Relaxed surfaces of Al2NiPt (Fm-3m)

Miller indices refer to the conventional cell with roughly a = 6.0 Å. A slab's termination, or an adsorbate's site, needn't be the most stable one. Unless it was free, the lattice is the bulk crystal's, which may come from another functional.

A (110) slab (8 Al, 4 Ni and 4 Pt atoms), relaxed in PBE:
16
Lattice="4.2437 0 0 0 6.0016 0 0 0 20.5856" pbc="T T F"
Al 2.122 1.488 7.048
Al 2.122 4.514 7.048
Pt 0 3.001 7.175
Ni 0 0 7.275
Al 0 1.516 9.197
Al 0 4.486 9.197
Pt 2.122 0 9.286
Ni 2.122 3.001 9.319
Ni 0 0 11.266
Pt 0 3.001 11.3
Al 2.122 1.485 11.389
Al 2.122 4.517 11.389
Ni 2.122 3.001 13.31
Pt 2.122 0 13.411
Al 0 1.513 13.537
Al 0 4.489 13.537

A (110) slab with Cl added as an adsorbate (16 Al, 1 Cl, 8 Ni and 8 Pt atoms), relaxed in PBE with the first 16 atoms held:
33
Lattice="4.2437 6.0016 0 -4.2437 6.0016 0 0 0 20.5856" pbc="T T F"
Al -2.122 4.514 5.798
Al 2.122 4.514 5.798
Al -2.122 7.49 5.798
Al 2.122 7.49 5.798
Pt 0 3.001 5.925
Pt 0 9.002 5.925
Ni 0 0 6.025
Ni 0 6.002 6.025
Al 0 1.516 7.947
Al 0 4.486 7.947
Al 0 7.517 7.947
Al 0 10.487 7.947
Pt -2.122 6.002 8.036
Pt 2.122 6.002 8.036
Ni -2.122 3.001 8.069
Ni 2.122 3.001 8.069
Ni -0.002 6.008 10.001
Pt 0 9.002 10
Ni -0.002 11.996 10.001
Al -2.12 4.512 10.125
Al 2.118 4.513 10.124
Al -2.125 7.49 10.124
Al 2.123 7.491 10.125
Pt -0.002 3.001 10.184
Ni -2.044 9.002 12.008
Ni 2.038 9.002 12.014
Pt -2.124 6.002 12.142
Pt 2.119 6.001 12.142
Al -0.003 7.509 12.288
Al -0.003 10.495 12.288
Al -0.002 1.484 12.384
Al -0.002 4.518 12.384
Cl -0.035 3.001 14.274

A (110) slab with Cl added as an adsorbate (16 Al, 1 Cl, 8 Ni and 8 Pt atoms), relaxed in PBE with the first 16 atoms held:
33
Lattice="4.2437 6.0016 0 -4.2437 6.0016 0 0 0 20.5856" pbc="T T F"
Al -2.122 4.514 5.798
Al 2.122 4.514 5.798
Al -2.122 7.49 5.798
Al 2.122 7.49 5.798
Pt 0 3.001 5.925
Pt 0 9.002 5.925
Ni 0 0 6.025
Ni 0 6.002 6.025
Al 0 1.516 7.947
Al 0 4.486 7.947
Al 0 7.517 7.947
Al 0 10.487 7.947
Pt -2.122 6.002 8.036
Pt 2.122 6.002 8.036
Ni -2.122 3.001 8.069
Ni 2.122 3.001 8.069
Ni -4.228 5.989 10.017
Ni -0.016 5.989 10.017
Pt -0.03 3.002 10.099
Al 2.122 4.501 10.1
Al 2.122 7.452 10.15
Al -2.122 7.55 10.072
Pt 0.03 9.004 10.099
Al -2.122 4.514 10.172
Ni 2.122 3.068 12.077
Pt -2.122 6.179 12.067
Ni 2.122 8.879 12.123
Pt 2.122 5.898 12.167
Al -0.027 1.472 12.273
Al -0.034 4.509 12.303
Al 0.027 7.473 12.273
Al 0.034 10.51 12.303
Cl -2.122 3.822 14.228

A (110) slab with OH added as an adsorbate (16 Al, 1 H, 8 Ni, 1 O and 8 Pt atoms), relaxed in PBE with the first 16 atoms held:
34
Lattice="4.2437 6.0016 0 -4.2437 6.0016 0 0 0 20.5856" pbc="T T F"
Al -2.122 4.514 5.798
Al 2.122 4.514 5.798
Al -2.122 7.49 5.798
Al 2.122 7.49 5.798
Pt 0 3.001 5.925
Pt 0 9.002 5.925
Ni 0 0 6.025
Ni 0 6.002 6.025
Al 0 1.516 7.947
Al 0 4.486 7.947
Al 0 7.517 7.947
Al 0 10.487 7.947
Pt -2.122 6.002 8.036
Pt 2.122 6.002 8.036
Ni -2.122 3.001 8.069
Ni 2.122 3.001 8.069
Pt -0.003 3.001 9.992
Ni 0.004 6.013 10.008
Ni 0.004 11.992 10.008
Al -2.121 4.526 10.129
Al 2.129 4.517 10.127
Al -2.115 7.486 10.127
Al 2.122 7.477 10.129
Pt 0.007 9.002 10.178
Ni -1.981 3.001 11.976
Ni 1.954 3.001 11.99
Pt -2.11 6.015 12.165
Pt 2.133 5.988 12.165
Al -0.004 1.484 12.297
Al -0.004 4.518 12.297
Al 0.017 7.536 12.41
Al 0.017 10.469 12.41
O -0.05 9.002 13.678
H -0.739 9.002 14.369
